Relaxed structures: amorphous Ge23Se42Te35

A learned potential made each cell by melting and quenching, and DFT then relaxed it at 0 K.

A cell of the glass, with its volume free (Ge23Se42Te35), relaxed in r2SCAN+rVV10:
100
Lattice="14.8903 0 0 0 14.8903 0 0 0 14.8903" pbc="T T T"
Se 13.021 6.965 0.381
Se 0.803 4.394 0.611
Te 1.358 10.119 0.581
Se 12.952 12.808 0.939
Se 8.578 2.406 1.115
Ge 10.449 3.901 1.056
Te 4.338 2.779 1.224
Se 12.189 2.312 1.285
Te 7.197 8.107 1.326
Te 7.083 11.67 1.3
Se 7.072 5.583 1.413
Se 10.46 9.697 1.611
Ge 14.177 3.325 2.074
Te 9.14 13.387 2.055
Ge 11.24 11.831 2.234
Te 3.063 13.525 2.23
Ge 12.338 6.48 2.636
Te 1.711 8.438 2.654
Se 10.166 5.537 2.765
Te 0.342 1.148 3.01
Te 3.567 4.827 3.189
Te 5.365 11.114 3.427
Te 6.584 0.094 3.645
Se 13.951 5.059 3.675
Te 3.896 0.76 3.844
Ge 6.763 8.925 3.785
Te 1.164 12.359 3.873
Se 12.452 8.244 4.233
Te 11.353 14.576 4.396
Se 11.955 12.041 4.496
Se 8.75 9.974 4.72
Te 2.35 10.126 4.864
Te 9.243 2.72 5.117
Te 13.538 1.125 5.202
Te 5.002 3.787 5.229
Te 7.261 5.446 5.342
Se 5.759 7.585 5.468
Te 10.22 8.032 5.472
Ge 7.691 0.764 5.9
Te 1.974 5.92 6.446
Te 0.855 3.395 6.491
Se 8.978 13.712 6.747
Te 14.161 12.616 6.898
Se 2.47 1.467 7.071
Se 11.62 5.223 7.158
Se 5.125 13.975 7.189
Ge 10.369 3.218 7.466
Se 6.143 1.153 7.67
Te 13.129 8.624 7.717
Se 11.876 1.483 8.008
Se 6.769 10.558 8.145
Ge 7.083 12.912 8.062
Te 1.652 12.487 8.205
Te 12.065 12.517 8.694
Te 7.241 5.126 8.935
Ge 1.434 6.56 8.916
Ge 11.569 6.875 8.941
Ge 10.396 14.621 8.933
Ge 1.928 0.085 9.012
Se 8.704 3.034 9.144
Te 9.131 7.932 9.239
Se 0.102 4.679 9.487
Te 0.272 8.831 9.481
Te 14.659 1.034 10.036
Se 10.274 10.122 10.095
Te 3.721 6.68 10.194
Se 3.871 11.179 10.295
Ge 6.248 11.258 10.396
Se 7.292 13.396 10.384
Se 3.544 0.18 10.824
Se 11.976 6.454 11.235
Ge 14.096 5.421 11.513
Te 7.692 6 11.532
Ge 3.174 12.921 11.784
Se 0.858 12.357 12.107
Se 2.557 3.489 12.234
Se 6.903 9.882 12.198
Ge 14.783 14.511 12.197
Se 8.82 1.142 12.324
Ge 9.295 10.079 12.251
Se 12.445 14.07 12.308
Ge 2.676 5.851 12.411
Se 13.433 3.444 12.665
Se 6.428 3.946 12.782
Se 0.576 6.892 12.808
Se 13.001 10.086 13.141
Se 9.698 8.072 13.449
Se 9.695 12.112 13.444
Ge 0.669 2.986 13.599
Te 4.908 0.954 13.737
Ge 8.545 3.027 13.714
Se 10.195 4.727 13.718
Ge 12.073 12.21 13.707
Se 4.253 12.619 13.891
Te 7.334 14.641 13.897
Se 0.852 0.678 14.136
Te 3.751 10.107 14.063
Se 4.021 6.728 14.182
Ge 11.638 8.825 14.651
Ge 5.308 4.843 14.874

A cell of the glass, with its volume free (Ge23Se42Te35), relaxed in r2SCAN+rVV10:
100
Lattice="15.0273 0 0 0 15.0273 0 0 0 15.0273" pbc="T T T"
Te 14.201 11.746 0.138
Se 9.176 3.009 0.309
Te 12.575 6.787 0.375
Te 2.003 11.615 0.459
Ge 9.261 0.636 0.595
Te 6.647 8.29 0.696
Te 11.15 10.863 0.926
Te 0.56 0.765 1
Ge 2.583 14.086 0.961
Se 7.215 14.77 1.328
Te 14.691 8.834 1.547
Se 4.416 9.065 1.724
Se 10.992 14.881 2.007
Ge 8.357 3.88 2.389
Te 12.407 3.458 2.56
Se 6.104 4.592 2.578
Se 1.019 5.156 2.576
Ge 7.137 6.744 2.749
Se 9.413 5.98 2.778
Te 4.132 14.268 3.055
Se 7.162 11.335 3.279
Ge 0.172 7.153 3.493
Ge 10.865 1.646 3.593
Te 0.097 14.997 3.577
Ge 5.43 9.743 3.738
Te 13.447 10.796 4.005
Se 8.633 2.275 4.105
Se 3.385 2.794 4.136
Ge 2.44 0.61 4.457
Ge 1.638 4.289 4.701
Se 13.269 6.821 4.815
Se 6.383 7.799 4.759
Se 1.848 8.217 4.782
Ge 13.081 4.451 4.862
Se 9.866 8.874 5.029
Se 3.883 10.773 5.193
Ge 8.432 10.759 5.2
Se 10.005 12.523 5.328
Te 6.583 14.046 5.322
Se 11.65 0.639 5.591
Ge 11.393 10.609 5.613
Se 14.884 3.206 5.837
Se 0.04 11.247 5.969
Se 11.143 4.521 6.235
Te 2.199 6.27 6.403
Ge 5.476 11.975 6.505
Te 6.215 4.504 6.56
Se 2.058 0.179 6.746
Se 14.053 13.238 6.68
Se 6.131 0.736 7.193
Ge 11.269 2.372 7.183
Se 7.173 10.476 7.189
Te 8.151 5.927 7.856
Se 11.725 10.309 7.948
Ge 4.092 14.866 7.962
Se 9.223 1.948 8.327
Se 4.269 12.536 8.44
Se 13.207 2.469 8.538
Te 4.269 4.62 8.477
Ge 12.905 12.293 8.524
Te 14.352 5.482 8.706
Se 11.494 14.02 9.445
Te 14.997 8.051 9.519
Te 8.94 4.031 9.731
Te 3.834 9.013 9.843
Se 0.303 15.004 9.89
Se 14.395 11.221 10.011
Ge 13.063 0.669 10.102
Se 3.648 0.84 10.089
Te 5.425 2.659 10.083
Te 8.444 8.932 10.147
Se 12.455 5.545 10.58
Te 9.08 11.454 11.024
Ge 6.064 8.816 11.24
Ge 0.128 13.074 11.273
Ge 13.472 7.454 11.555
Se 2.454 12.643 11.561
Te 1.983 5.777 11.728
Te 0.224 3.264 11.933
Te 6.246 6.293 11.963
Te 2.459 10.118 11.969
Se 12.774 1.657 12.188
Te 7.572 0.146 12.321
Se 12.359 9.418 12.251
Te 2.125 1.383 13.035
Te 5.696 10.656 13.068
Te 13.763 13.796 13.348
Te 10.851 5.621 13.425
Ge 14.734 6.515 13.543
Se 9.832 14.82 13.476
Te 4.051 6.317 13.565
Te 8.392 11.033 13.652
Se 9.326 7.677 13.811
Se 4.162 14.168 14.084
Se 14.379 4.198 14.162
Te 5.516 3.065 14.262
Ge 6.057 0.537 14.446
Ge 11.323 8.906 14.369
Se 1.269 7.827 14.832
Se 3.125 2.678 15.005

A cell of the glass, with its volume free (Ge23Se42Te35), relaxed in r2SCAN+rVV10:
100
Lattice="14.7689 0 0 0 14.7689 0 0 0 14.7689" pbc="T T T"
Te 2.118 9.534 0.444
Se 9.323 8.86 0.571
Se 5.808 14.337 0.557
Se 7.053 3.601 0.978
Ge 5.372 8.23 0.964
Se 8.89 12.02 1.035
Ge 8.091 14.21 1.031
Se 3.181 7.378 1.331
Te 12.007 10.16 1.636
Se 5.207 10.537 1.585
Te 11.189 3.814 1.653
Se 13.667 12.201 2.002
Te 1.201 0.29 2.217
Te 12.631 1.499 2.202
Te 12.284 6.331 2.235
Se 6.675 6.745 2.257
Te 2.826 12.867 2.361
Ge 7.226 11.186 2.633
Ge 8.736 7.916 2.66
Se 8.89 0.746 2.822
Ge 5.053 14.115 2.811
Ge 7.069 2.253 2.95
Se 0.867 9.634 3.747
Se 4.947 1.505 3.787
Te 0.329 3.899 3.929
Se 10.29 6.777 4.011
Se 8.268 9.725 4.142
Ge 14.121 11.412 4.191
Se 6.535 12.857 4.175
Se 7.861 3.935 4.406
Te 10.618 12.935 4.409
Se 4.268 5.097 4.502
Te 1.922 6.09 4.667
Se 4.27 9.093 5.121
Te 11.864 10.595 5.223
Te 1.679 2.101 5.471
Se 11.48 2.148 5.458
Te 13.785 7.559 5.698
Ge 2.091 9.785 5.783
Se 0.083 12.951 5.885
Ge 9.243 2.811 5.986
Te 2.528 12.344 6.133
Se 7.154 6.931 6.197
Ge 10.705 -0.001 6.264
Se 8.434 0.69 6.665
Ge 3.411 4.653 6.774
Ge 5.249 8.088 7.069
Se 0.567 8.907 7.385
Se 5.78 3.403 7.593
Se 9.502 4.451 7.656
Te 12.954 5.883 7.762
Ge 7.248 5.229 7.857
Te 0.372 2.143 8.008
Se 10.226 8.247 8.01
Te 5.483 13.645 8.144
Se 12.166 14.503 8.137
Se 3.792 6.802 8.269
Se 9.1 12.145 8.35
Te 6.333 10.013 8.491
Te 0.546 4.806 8.657
Te 2.668 10.415 9.232
Ge 8.268 8.521 9.37
Se 12.704 10.908 9.431
Ge 11.173 12.733 9.381
Te 1.44 12.914 9.622
Te 3.81 0.357 9.687
Ge 7.604 13.511 9.65
Se 8.699 0.853 10.047
Ge 11.258 9.088 9.993
Te 7.322 6.267 10.237
Te 11.717 3.073 10.254
Te 5.675 2.626 10.374
Se 3.497 4.087 10.743
Se 12.72 7.509 11.03
Te 13.974 1.719 11.082
Se 9.317 9.614 11.232
Te 1.761 8.817 11.258
Se 11.36 13.335 11.715
Se 7.512 12.781 11.933
Ge 9.262 14.364 11.976
Ge 2.091 12.98 12.174
Se 8.398 3.94 12.286
Te 4.412 11.895 12.5
Te 14.231 4.28 12.683
Se 2.069 0.528 12.762
Se 5.525 1.432 12.783
Te 11.024 3.878 12.896
Ge 3.535 9.529 13.023
Te 3.448 5.052 13.066
Se 5.553 8.244 13.32
Ge 12.239 7.847 13.358
Ge 7.411 2.394 13.746
Se 12.218 10.187 13.809
Se 0.49 12.218 13.767
Te 9.913 6.705 13.908
Se 9.332 0.777 14.124
Te 12.897 0.637 14.335
Te 1.535 3.52 14.37
Te 14.216 6.646 14.538
Ge 0.557 14.523 14.5

A cell of the glass, with its volume free (Ge23Se42Te35), relaxed in r2SCAN+rVV10:
100
Lattice="14.8682 0 0 0 14.8682 0 0 0 14.8682" pbc="T T T"
Se 2.494 13.315 0.052
Se 10.587 1.345 0.242
Ge 10.53 12.452 0.169
Ge 4.821 13.446 0.23
Se 10.706 10.133 0.601
Te 5.847 0.958 0.864
Se 14.419 1.726 0.967
Te 0.458 6.187 0.988
Te 8.27 9.49 0.974
Se 12.656 13.139 0.995
Se 11.786 6.897 1.279
Se 3.65 8.397 1.424
Se 4.364 4.477 1.528
Se 8.867 13.495 1.548
Se 5.217 11.765 1.849
Ge 2.845 6.239 2.021
Ge 11.137 2.52 2.228
Ge 7.567 11.652 2.251
Te 10.318 5.034 2.353
Se 0.53 12.97 2.857
Te 2.482 1.562 3.186
Te 13.342 1.748 3.357
Te 6.484 0.522 3.503
Se 14.277 7.459 3.536
Se 9.39 2.446 3.836
Te 7.459 7.311 3.931
Se 10.934 9.259 4.171
Se 2.487 9.842 4.204
Se 2.934 5.987 4.362
Ge 1.946 14.181 4.364
Se 7.652 11.505 4.643
Se 11.692 13.21 4.579
Ge 1.376 7.759 4.722
Te 4.602 2.178 4.78
Te 12.684 5.23 4.765
Ge 14.037 12.869 4.804
Ge 8.689 9.383 4.916
Se 3.855 13.002 5.06
Ge 11.671 11.028 5.56
Te 11.296 2.73 5.74
Se 13.997 10.749 5.888
Se 0.33 14.461 6.148
Te 0.159 4.491 6.345
Te 7.857 5.935 6.301
Ge 2.878 9.674 6.506
Te 9.001 14.805 6.472
Se 5.163 9.093 6.927
Se 1.375 7.943 7.111
Te 7.358 1.955 7.315
Se 8.782 9.063 7.283
Te 11.525 6.628 7.397
Te 5.444 5.203 7.514
Te 2.83 12.157 7.476
Te 10.302 11.088 7.778
Te 4.94 0.724 7.882
Te 2.548 4.02 8.258
Ge 13.354 5.003 8.287
Te 12.995 2.373 8.431
Te 5.806 11.947 8.355
Ge 5.057 7.467 8.715
Te 10.174 14.241 8.911
Te 1.815 0.121 9.441
Se 13.833 9.391 9.593
Te 10.536 1.992 9.713
Se 1.908 11.181 9.831
Se 13.786 13.09 9.84
Se 10.663 7.099 9.91
Se 5.616 14.005 9.859
Se 6.892 8.225 10.036
Se 3.099 7.361 10.056
Te 1.267 2.66 10.21
Se 14.304 5.719 10.331
Ge 5.717 10.257 10.475
Ge 12.82 7.567 10.687
Te 7.635 4.311 10.768
Ge 3.337 9.627 10.79
Ge 12.939 11.129 10.95
Te 10.348 10.898 11.455
Te 7.915 1.774 11.68
Ge 14.563 13.546 12.068
Te 2.234 14.256 12.283
Te 5.167 1.383 12.43
Se 13.148 0.563 12.513
Se 4.114 3.693 12.533
Se 10.146 13.06 12.726
Te 6.838 10.751 12.773
Te 11.267 4.261 13.014
Ge 8.785 5.044 12.981
Se 13.099 8.063 12.998
Se 14.028 11.447 13.046
Se 2.861 9.941 13.083
Se 9.164 7.409 13.192
Se 6.334 13.203 13.204
Te 1.864 5.918 13.377
Se 5.665 7.095 13.415
Ge 11.361 6.699 13.825
Ge 3.481 7.856 13.985
Ge 5.333 4.897 14.263
Ge 12.781 0.401 14.835
Se 7.536 4.151 14.823

A cell of the glass, with its volume free (Ge23Se42Te35), relaxed in r2SCAN+rVV10:
100
Lattice="14.8535 0 0 0 14.8535 0 0 0 14.8535" pbc="T T T"
Te 7.618 14.745 0.006
Ge 10 11.615 0.122
Se 2.088 8.763 0.175
Se 13.257 3.113 0.391
Se 1.153 0.315 0.452
Se 7.645 3.499 0.676
Te 10.613 6.287 0.689
Te 14.604 9.697 0.717
Ge 3.576 10.505 0.803
Te 10.274 0.455 1.163
Ge 7.047 10.857 1.676
Ge 4.422 13.604 1.66
Se 14.323 6.672 1.821
Se 5.273 9.331 1.974
Se 2.024 3.822 2.06
Ge 8.804 5.027 2.055
Se 2.589 12.184 2.169
Ge 1.952 1.454 2.342
Se 4.286 0.922 2.529
Se 6.53 13.032 2.614
Te 10.11 12.238 2.657
Ge 12.112 6.464 2.837
Se 8.89 9.922 2.854
Se 7.272 6.596 3.039
Te 9.27 1.159 3.644
Te 3.237 7.037 3.637
Ge 0.644 7.406 3.749
Ge 9.81 3.658 3.848
Te 12.338 4.129 3.933
Te 14.386 13.751 3.964
Ge 3.079 4.516 4.08
Se 0.435 1.262 4.165
Se 11.603 8.348 4.201
Se 5.296 3.473 4.302
Se 0.462 9.722 4.313
Ge 6.754 5.389 5.01
Se 6.459 0.206 5.769
Se 14.685 6.454 5.776
Te 7.078 11.171 5.784
Se 9.946 11.396 6.017
Se 4.387 11.635 5.963
Te 8.762 4.263 6.147
Te 3.944 14.647 6.101
Se 2.165 3.864 6.167
Te 0.691 12.91 6.283
Ge 4.131 2.433 6.375
Se 5.549 6.766 6.489
Ge 0.533 8.648 6.455
Te 11.413 7.373 6.583
Te 12.445 1.188 6.798
Te 8.984 8.627 7.186
Ge 7.228 13.309 7.236
Se 2.664 8.561 7.507
Te 9.764 13.322 7.692
Te 13.405 3.54 7.834
Te 13.677 14.01 8.127
Se 5.518 3.122 8.224
Te 7.348 6.57 8.303
Se 14.13 9.517 8.256
Ge 4.45 11.582 8.333
Se 5.346 9.438 8.921
Te 8.354 1.913 9.107
Te 1.679 1.573 9.237
Ge 1.48 9.774 9.185
Se 2.286 12.055 9.223
Se 5.878 13.277 9.206
Se 10.561 5.82 9.285
Te 0.703 5.826 9.82
Ge 3.761 3.051 9.9
Ge 11.824 3.853 9.913
Te 3.399 5.625 10.085
Se 10.638 1.808 10.336
Te 10.697 9.929 10.267
Te 13.159 11.006 10.922
Te 6.641 10.102 11.013
Te 10.348 7.446 11.331
Te 1.449 14.735 11.378
Ge 7.237 2.32 11.45
Se 4.883 1.811 11.669
Te 1.857 9.276 11.693
Se 7.728 4.595 11.824
Se 12.91 4.243 11.972
Te 14.843 7.259 12.055
Se 14.048 0.618 12.304
Se 8.306 0.446 12.478
Te 5.389 8.194 12.6
Se 1.673 3.623 13.159
Ge 12.649 11.532 13.377
Te 11.451 2.65 13.514
Se 10.937 13.202 13.456
Se 4.565 11.288 13.609
Te 4.576 13.867 13.935
Ge 0.138 2.039 13.991
Ge 6.809 5.107 13.973
Ge 3.792 2.841 14.13
Se 4.467 5.214 14.083
Te 7.634 7.578 14.179
Se 7.792 11.044 14.261
Se 11.5 9.783 14.56
Se 14.623 12.081 14.586

A cell of the glass, with its volume free (Ge23Se42Te35), relaxed in r2SCAN+rVV10:
100
Lattice="14.8025 0 0 0 14.8025 0 0 0 14.8025" pbc="T T T"
Te 7.959 5.197 0.048
Se 12.64 2.955 0.179
Te 7.989 13.951 0.24
Te 6.433 10.109 0.297
Te 4.042 7.329 0.399
Se 0.162 8.395 0.441
Ge 13.701 10.294 1.067
Se 2.419 14.721 1.135
Te 8.642 11.429 1.389
Ge 0.124 14.036 1.457
Te 10.382 0.093 1.559
Te 3.431 4.854 1.719
Te 8.056 8.061 1.856
Se 0.609 11.72 1.914
Te 11.512 6.837 2.22
Te 7.599 3.532 2.296
Te 2.942 8.728 2.561
Te 0.464 2.798 2.934
Te 5.887 14.197 2.965
Te 2.867 1.497 3.116
Te 14.152 6.206 3.103
Te 11.947 9.923 3.13
Te 13.702 0.532 3.355
Ge 3.537 6.481 3.735
Se 12.217 12.519 3.815
Ge 6.813 8.351 4.079
Te 7.92 0.671 4.285
Te 8.682 4.9 4.428
Se 5.652 10.407 4.354
Te 10.905 3.255 4.896
Se 5.556 6.524 4.994
Se 1.831 5.643 5.204
Ge 13.511 9.063 5.173
Se 1.068 9.49 5.15
Se 4.644 13.469 5.205
Se 12.939 6.73 5.288
Te 6.268 2.566 5.575
Se 8.401 8.572 5.856
Ge 13.003 12.471 6.068
Ge 7.181 10.587 6.154
Se 8.677 12.437 6.27
Ge 1.654 7.587 6.541
Ge 4.972 0.555 6.585
Te 0.514 13.526 6.68
Se 13.722 2.631 6.923
Se 12.661 10.292 6.984
Se 2.723 1.31 7.097
Se 11.593 14.006 7.236
Ge 11.503 3.426 7.424
Se 4.845 4.435 7.523
Ge 13.619 0.364 7.742
Se 3.573 8.115 7.79
Te 11.297 5.945 8.18
Se 5.977 10.979 8.176
Se 0.077 7.186 8.252
Ge 7.471 12.816 8.278
Se 6.311 0.067 8.57
Se 9.93 9.581 8.576
Ge 3.416 2.947 8.674
Te 7.307 4.867 8.689
Se 10.469 1.932 9.006
Se 1.023 10.631 9.228
Ge 1.805 8.385 9.423
Se 1.636 4.154 9.734
Se 14.105 0.429 10.054
Se 6.514 8.528 10.232
Se 8.835 13.064 10.234
Ge 8.859 8.317 10.276
Ge 10.186 11.081 10.406
Te 9.645 5.76 10.469
Se 4.174 1.736 10.593
Se 12.37 11.979 10.643
Ge 12.186 1.698 10.669
Se 2.961 13.527 11.031
Te 5.821 4.732 11.066
Se 12.841 3.918 11.194
Ge 2.125 11.317 11.182
Se 13.373 8.265 11.425
Te 5.398 12.991 11.555
Ge 2.48 3.039 11.65
Se 3.928 9.868 11.764
Te 2.472 7.757 11.863
Se 9.531 9.637 12.175
Ge 13.318 10.506 12.243
Se 10.897 0.508 12.309
Te 6.646 7.078 12.353
Te 7.238 1.625 12.511
Se 0.922 1.77 12.928
Se 0.587 11.375 12.979
Ge 14.07 3.462 13.17
Te 9.305 3.263 13.431
Te 3.956 4.319 13.418
Se 0.427 5.487 13.594
Ge 13.612 7.298 13.607
Se 13.863 14.088 14.115
Te 11.218 6.59 14.278
Se 12.017 10.715 14.267
Te 5.178 12.631 14.303
Te 5.355 1.953 14.388
Ge 12.001 0.716 14.455
